Relaxed structures from a DFT study of MoO2Cl2 adsorbed on Mo(110) precovered with 3.6 C2H5 per nm²

They can include metastable forms and reference structures, such as a clean host or a free molecule. Learned potentials proposed many of the starting structures, and made any amorphous part.

A slab (C8Cl2H20Mo65O2), relaxed in rev-vdW-DF2 with the first 32 atoms held:
97
Lattice="10.9074 0 0 -3.6358 10.2836 0 0 0 22.5" pbc="T T F"
Mo 0 0 6
Mo 2.727 0 6
Mo 5.454 0 6
Mo 8.181 0 6
Mo -0.909 2.571 6
Mo 1.818 2.571 6
Mo 4.545 2.571 6
Mo 7.272 2.571 6
Mo -1.818 5.142 6
Mo 0.909 5.142 6
Mo 3.636 5.142 6
Mo 6.363 5.142 6
Mo -2.727 7.713 6
Mo 0 7.713 6
Mo 2.727 7.713 6
Mo 5.454 7.713 6
Mo 0.909 1.285 8.226
Mo 3.636 1.285 8.226
Mo 6.363 1.285 8.226
Mo 9.089 1.285 8.226
Mo 0 3.856 8.226
Mo 2.727 3.856 8.226
Mo 5.454 3.856 8.226
Mo 8.181 3.856 8.226
Mo -0.909 6.427 8.226
Mo 1.818 6.427 8.226
Mo 4.545 6.427 8.226
Mo 7.272 6.427 8.226
Mo -1.818 8.998 8.226
Mo 0.909 8.998 8.226
Mo 3.636 8.998 8.226
Mo 6.363 8.998 8.226
Mo 2.729 0 10.446
Mo 1.83 2.549 10.44
Mo 9.958 2.534 10.411
Mo 0.925 5.189 10.439
Mo 0.006 7.72 10.431
Mo 5.452 0.014 10.475
Mo 4.559 2.59 10.458
Mo 7.261 2.571 10.457
Mo 3.636 5.143 10.464
Mo 6.378 5.122 10.502
Mo 9.09 5.13 10.47
Mo 2.748 7.727 10.472
Mo 5.455 7.731 10.47
Mo 8.176 7.701 10.504
Mo 4.538 10.264 10.481
Mo 7.265 10.271 10.478
Mo 0.082 3.765 12.521
Mo 0.922 1.308 12.598
Mo 6.333 1.259 12.567
Mo 9.153 1.32 12.608
Mo 2.775 3.902 12.628
Mo 4.5 6.39 12.599
Mo -1.772 9.001 12.649
Mo 0.908 9.034 12.569
Mo 3.559 1.319 12.688
Mo 5.457 3.843 12.706
Mo 8.197 3.874 12.715
Mo 1.736 6.391 12.687
Mo -0.878 6.523 12.696
Mo 7.261 6.475 12.677
Mo 3.612 8.943 12.697
Mo 6.359 9.004 12.699
O 8.617 5.526 14.01
C 4.279 4.756 14.426
O 0.437 6.417 14.351
C 2.345 9.775 14.377
C 2.118 0.763 14.491
C 7.47 8.162 14.507
H 4.229 1.653 14.588
H 6.092 3.417 14.65
Mo -0.494 4.671 14.597
H 1.269 9.5 14.612
H 5.897 9.767 14.628
H 6.051 0.577 14.674
H 4.262 5.87 14.653
H -2.349 8.298 14.742
H 4.055 8.351 14.679
H 1.188 1.323 14.793
H 3.269 4.408 14.776
H -1.635 10.007 14.847
Cl 8.75 2.609 14.946
H 7.281 7.131 14.874
C 3.307 1.376 15.22
C 5.388 4.103 15.247
C 3.266 8.944 15.259
C 6.598 9.135 15.28
H 3.02 2.321 15.698
H 6.067 4.841 15.695
H 2.711 8.161 15.798
H 7.183 9.896 15.816
H 3.725 0.685 15.97
H 5 3.432 16.027
H 5.929 8.621 15.984
H 3.84 9.566 15.96
Cl 0.962 3.911 16.296

A slab (C8Cl2H20Mo65O2), relaxed in rev-vdW-DF2 with the first 32 atoms held:
97
Lattice="10.9074 0 0 -3.6358 10.2836 0 0 0 22.5" pbc="T T F"
Mo 0 0 6
Mo 2.727 0 6
Mo 5.454 0 6
Mo 8.181 0 6
Mo -0.909 2.571 6
Mo 1.818 2.571 6
Mo 4.545 2.571 6
Mo 7.272 2.571 6
Mo -1.818 5.142 6
Mo 0.909 5.142 6
Mo 3.636 5.142 6
Mo 6.363 5.142 6
Mo -2.727 7.713 6
Mo 0 7.713 6
Mo 2.727 7.713 6
Mo 5.454 7.713 6
Mo 0.909 1.285 8.226
Mo 3.636 1.285 8.226
Mo 6.363 1.285 8.226
Mo 9.089 1.285 8.226
Mo 0 3.856 8.226
Mo 2.727 3.856 8.226
Mo 5.454 3.856 8.226
Mo 8.181 3.856 8.226
Mo -0.909 6.427 8.226
Mo 1.818 6.427 8.226
Mo 4.545 6.427 8.226
Mo 7.272 6.427 8.226
Mo -1.818 8.998 8.226
Mo 0.909 8.998 8.226
Mo 3.636 8.998 8.226
Mo 6.363 8.998 8.226
Mo 2.732 0.007 10.426
Mo 9.961 2.533 10.422
Mo 1.824 2.566 10.438
Mo 0.008 7.724 10.431
Mo 7.251 10.269 10.448
Mo 5.462 0.004 10.461
Mo 4.547 2.591 10.481
Mo 7.257 2.572 10.457
Mo 3.64 5.148 10.467
Mo 6.377 5.129 10.507
Mo 9.094 5.125 10.471
Mo 0.93 5.177 10.46
Mo 2.742 7.718 10.483
Mo 5.445 7.738 10.468
Mo 8.168 7.701 10.49
Mo 4.535 10.263 10.486
Mo 0.04 3.787 12.547
Mo 0.944 1.297 12.599
Mo 3.573 1.291 12.62
Mo 6.321 1.274 12.575
Mo 9.161 1.332 12.606
Mo 4.496 6.394 12.603
Mo -1.816 9.018 12.608
Mo 0.868 9.059 12.567
Mo 2.76 3.844 12.724
Mo 5.454 3.849 12.714
Mo 8.176 3.879 12.721
Mo 1.733 6.361 12.69
Mo -0.899 6.533 12.679
Mo 7.244 6.488 12.652
Mo 3.591 8.955 12.696
Mo 6.375 9.024 12.71
O 8.563 5.559 14.009
O 0.429 6.476 14.333
C 2.366 1.925 14.426
C 2.319 9.806 14.366
C 4.365 4.857 14.473
C 7.652 8.406 14.502
H 1.266 1.628 14.589
Mo -0.548 4.761 14.61
H 1.252 9.517 14.613
H 5.878 9.794 14.584
H 6.002 0.614 14.656
H 2.259 3.012 14.694
H 6.068 3.374 14.655
H 4.448 5.975 14.665
H 4.05 8.4 14.671
H -2.186 8.752 14.681
Cl 8.745 2.635 14.939
H 3.362 4.622 14.893
H 7.642 7.382 14.913
C 3.26 8.998 15.25
C 5.46 4.142 15.258
C 6.673 9.287 15.251
H 2.994 0.181 15.598
C 3.114 1.275 15.607
H 4.191 1.497 15.578
H 6.22 4.83 15.652
H 7.147 10.154 15.733
H 2.722 8.219 15.809
H 3.841 9.636 15.932
H 6.083 8.719 15.984
H 5.048 3.527 16.072
Cl 0.819 4.134 16.43
H 2.721 1.662 16.564

A slab (C8Cl2H20Mo65O2), relaxed in rev-vdW-DF2 with the first 32 atoms held:
97
Lattice="10.9074 0 0 -3.6358 10.2836 0 0 0 22.5" pbc="T T F"
Mo 0 0 6
Mo 2.727 0 6
Mo 5.454 0 6
Mo 8.181 0 6
Mo -0.909 2.571 6
Mo 1.818 2.571 6
Mo 4.545 2.571 6
Mo 7.272 2.571 6
Mo -1.818 5.142 6
Mo 0.909 5.142 6
Mo 3.636 5.142 6
Mo 6.363 5.142 6
Mo -2.727 7.713 6
Mo 0 7.713 6
Mo 2.727 7.713 6
Mo 5.454 7.713 6
Mo 0.909 1.285 8.226
Mo 3.636 1.285 8.226
Mo 6.363 1.285 8.226
Mo 9.089 1.285 8.226
Mo 0 3.856 8.226
Mo 2.727 3.856 8.226
Mo 5.454 3.856 8.226
Mo 8.181 3.856 8.226
Mo -0.909 6.427 8.226
Mo 1.818 6.427 8.226
Mo 4.545 6.427 8.226
Mo 7.272 6.427 8.226
Mo -1.818 8.998 8.226
Mo 0.909 8.998 8.226
Mo 3.636 8.998 8.226
Mo 6.363 8.998 8.226
Mo 9.967 2.529 10.434
Mo 1.824 2.563 10.441
Mo 5.456 7.726 10.448
Mo 2.721 0.001 10.46
Mo 5.457 0.007 10.46
Mo 4.548 2.591 10.474
Mo 7.256 2.567 10.455
Mo 3.64 5.147 10.467
Mo 6.375 5.123 10.501
Mo 9.089 5.123 10.473
Mo 0.922 5.18 10.454
Mo 0.01 7.732 10.451
Mo 2.729 7.719 10.48
Mo 8.17 7.7 10.495
Mo 4.536 10.268 10.465
Mo 7.248 10.271 10.458
Mo 3.608 1.285 12.577
Mo 6.321 1.278 12.583
Mo 9.136 1.319 12.59
Mo 0.075 3.763 12.551
Mo 4.508 6.397 12.62
Mo 3.638 8.902 12.589
Mo -1.86 9.001 12.604
Mo 0.959 1.266 12.718
Mo 2.752 3.892 12.675
Mo 5.452 3.856 12.708
Mo 8.18 3.867 12.717
Mo 1.747 6.38 12.698
Mo -0.899 6.515 12.672
Mo 7.255 6.488 12.666
Mo 6.326 8.993 12.706
Mo 0.903 9.059 12.676
O 8.571 5.516 14.01
O 0.423 6.49 14.31
C 2.419 9.814 14.344
C 2.458 1.889 14.467
C 4.344 4.837 14.458
C 7.454 8.223 14.513
H 6.261 0.613 14.622
H 0.333 1.05 14.634
H 6.068 3.381 14.642
Mo -0.525 4.755 14.598
H 0.264 9.105 14.634
H 5.674 9.614 14.588
H 3.439 1.407 14.747
H 4.432 5.95 14.683
H -2.419 8.613 14.745
H 3.349 9.264 14.682
H 2.511 2.925 14.849
H 3.318 4.615 14.832
Cl 8.771 2.631 14.949
H 7.483 7.179 14.877
C 1.323 1.196 15.207
C 1.256 9.298 15.192
C 5.391 4.074 15.261
C 6.37 8.982 15.26
H 1.617 0.198 15.556
H 1.486 8.338 15.671
H 6.105 4.734 15.773
H 5.687 8.3 15.783
H 0.939 10.035 15.947
H 0.972 1.814 16.048
H 4.93 3.382 15.983
H 6.755 9.734 15.963
Cl 0.916 4.305 16.424

A slab (C8Cl2H20Mo65O2), relaxed in rev-vdW-DF2 with the first 32 atoms held:
97
Lattice="10.9074 0 0 -3.6358 10.2836 0 0 0 22.5" pbc="T T F"
Mo 0 0 6
Mo 2.727 0 6
Mo 5.454 0 6
Mo 8.181 0 6
Mo -0.909 2.571 6
Mo 1.818 2.571 6
Mo 4.545 2.571 6
Mo 7.272 2.571 6
Mo -1.818 5.142 6
Mo 0.909 5.142 6
Mo 3.636 5.142 6
Mo 6.363 5.142 6
Mo -2.727 7.713 6
Mo 0 7.713 6
Mo 2.727 7.713 6
Mo 5.454 7.713 6
Mo 0.909 1.285 8.226
Mo 3.636 1.285 8.226
Mo 6.363 1.285 8.226
Mo 9.089 1.285 8.226
Mo 0 3.856 8.226
Mo 2.727 3.856 8.226
Mo 5.454 3.856 8.226
Mo 8.181 3.856 8.226
Mo -0.909 6.427 8.226
Mo 1.818 6.427 8.226
Mo 4.545 6.427 8.226
Mo 7.272 6.427 8.226
Mo -1.818 8.998 8.226
Mo 0.909 8.998 8.226
Mo 3.636 8.998 8.226
Mo 6.363 8.998 8.226
Mo 5.467 0.021 10.445
Mo 0.868 5.109 10.422
Mo 3.654 5.108 10.433
Mo 0.007 7.723 10.433
Mo 2.767 7.785 10.375
Mo 8.196 0.022 10.465
Mo -0.902 2.558 10.474
Mo 1.799 2.575 10.502
Mo 4.531 2.56 10.481
Mo 7.27 2.57 10.486
Mo 6.351 5.143 10.46
Mo 9.074 5.119 10.465
Mo -2.718 7.72 10.498
Mo 5.476 7.714 10.488
Mo -3.623 10.281 10.498
Mo -0.892 10.279 10.496
Mo 1.918 6.404 12.383
Mo 3.641 1.328 12.608
Mo 9.11 1.333 12.605
Mo 5.412 3.924 12.629
Mo 8.116 3.871 12.626
Mo 3.619 8.95 12.581
Mo 6.347 1.193 12.687
Mo 0.927 1.31 12.716
Mo -0.056 3.88 12.74
Mo 2.812 3.852 12.747
Mo -0.955 6.381 12.669
Mo 7.207 6.398 12.691
Mo 4.552 6.463 12.655
Mo 0.91 8.916 12.68
Mo -1.831 8.954 12.671
Mo 6.407 8.976 12.704
O -0.394 7.951 14.019
O -0.562 5.234 14.326
C 4.832 0.529 14.434
C -0.254 2.074 14.487
C 6.909 4.548 14.464
Mo 1.073 6.37 14.497
C 7.58 8.253 14.535
H 1.613 0.798 14.589
H 7.001 1.249 14.629
H 5.859 4.108 14.628
H 5.637 9.397 14.625
H 9.655 1.593 14.723
H 6.687 5.631 14.683
H 1.008 9.756 14.743
H 3.915 1.092 14.771
H 7.788 7.204 14.835
H -0.36 3.114 14.857
Cl 3.402 7.608 14.854
H -2.4 8.783 14.854
C 6.036 1.04 15.223
C 0.877 1.399 15.246
Cl 2.446 4.468 15.274
C 6.373 8.8 15.275
H 8.015 2.991 15.569
H 5.812 1.984 15.736
H 1.513 2.14 15.743
C 7.755 4.056 15.655
H 8.695 4.623 15.705
H 5.764 7.996 15.7
H 6.389 0.291 15.95
H 0.54 0.648 15.971
H 6.628 9.517 16.069
H 7.214 4.191 16.608

A slab (C8Cl2H20Mo65O2), relaxed in rev-vdW-DF2 with the first 32 atoms held:
97
Lattice="10.9074 0 0 -3.6358 10.2836 0 0 0 22.5" pbc="T T F"
Mo 0 0 6
Mo 2.727 0 6
Mo 5.454 0 6
Mo 8.181 0 6
Mo -0.909 2.571 6
Mo 1.818 2.571 6
Mo 4.545 2.571 6
Mo 7.272 2.571 6
Mo -1.818 5.142 6
Mo 0.909 5.142 6
Mo 3.636 5.142 6
Mo 6.363 5.142 6
Mo -2.727 7.713 6
Mo 0 7.713 6
Mo 2.727 7.713 6
Mo 5.454 7.713 6
Mo 0.909 1.285 8.226
Mo 3.636 1.285 8.226
Mo 6.363 1.285 8.226
Mo 9.089 1.285 8.226
Mo 0 3.856 8.226
Mo 2.727 3.856 8.226
Mo 5.454 3.856 8.226
Mo 8.181 3.856 8.226
Mo -0.909 6.427 8.226
Mo 1.818 6.427 8.226
Mo 4.545 6.427 8.226
Mo 7.272 6.427 8.226
Mo -1.818 8.998 8.226
Mo 0.909 8.998 8.226
Mo 3.636 8.998 8.226
Mo 6.363 8.998 8.226
Mo 9.964 2.531 10.428
Mo 1.833 2.565 10.432
Mo 4.538 2.571 10.441
Mo 7.266 2.562 10.44
Mo 2.711 0.002 10.462
Mo -1.803 5.128 10.462
Mo 0.92 5.189 10.451
Mo 3.636 5.159 10.468
Mo 6.379 5.158 10.486
Mo -2.725 7.718 10.493
Mo 0.015 7.725 10.469
Mo 2.742 7.708 10.504
Mo 5.426 7.726 10.455
Mo 4.552 10.248 10.464
Mo 1.82 10.281 10.485
Mo 7.271 10.28 10.47
Mo 6.395 1.284 12.548
Mo 0.927 1.227 12.62
Mo 9.042 1.335 12.606
Mo 0.056 3.752 12.55
Mo 5.458 3.803 12.567
Mo 2.729 3.887 12.605
Mo 7.23 6.475 12.617
Mo 6.388 8.987 12.621
Mo 0.953 9.077 12.583
Mo 3.677 1.364 12.704
Mo 8.176 3.863 12.715
Mo 4.486 6.386 12.736
Mo -0.927 6.502 12.67
Mo -1.79 9.044 12.707
Mo 1.744 6.349 12.752
Mo 3.621 8.988 12.763
O 8.505 5.571 14.005
C 5.182 2.157 14.371
O 0.256 6.367 14.354
C -3.037 9.852 14.422
C 3.176 5.439 14.468
H 2.984 1.562 14.632
H 5.439 3.247 14.589
H 3.026 4.323 14.627
Mo -0.665 4.603 14.612
H 5.348 6.224 14.572
H -1.151 8.604 14.634
C 2.138 8.811 14.622
H 4.397 9.105 14.67
H 6.828 9.462 14.662
H 0.559 0.646 14.753
H 6.082 1.63 14.771
H 1.317 9.531 14.839
Cl 8.631 2.602 14.96
H 2.309 5.851 15.017
H 1.819 7.84 15.019
C 3.962 1.766 15.209
C 4.446 5.868 15.205
C -2.012 9.073 15.242
C 3.427 9.265 15.286
H 7.088 0.045 15.55
H 4.147 0.87 15.818
H 4.903 5.038 15.767
H -2.458 8.207 15.752
H 3.63 2.581 15.872
H 4.252 6.698 15.895
H -1.481 9.709 15.965
H 3.65 8.672 16.189
Cl 0.764 3.815 16.318
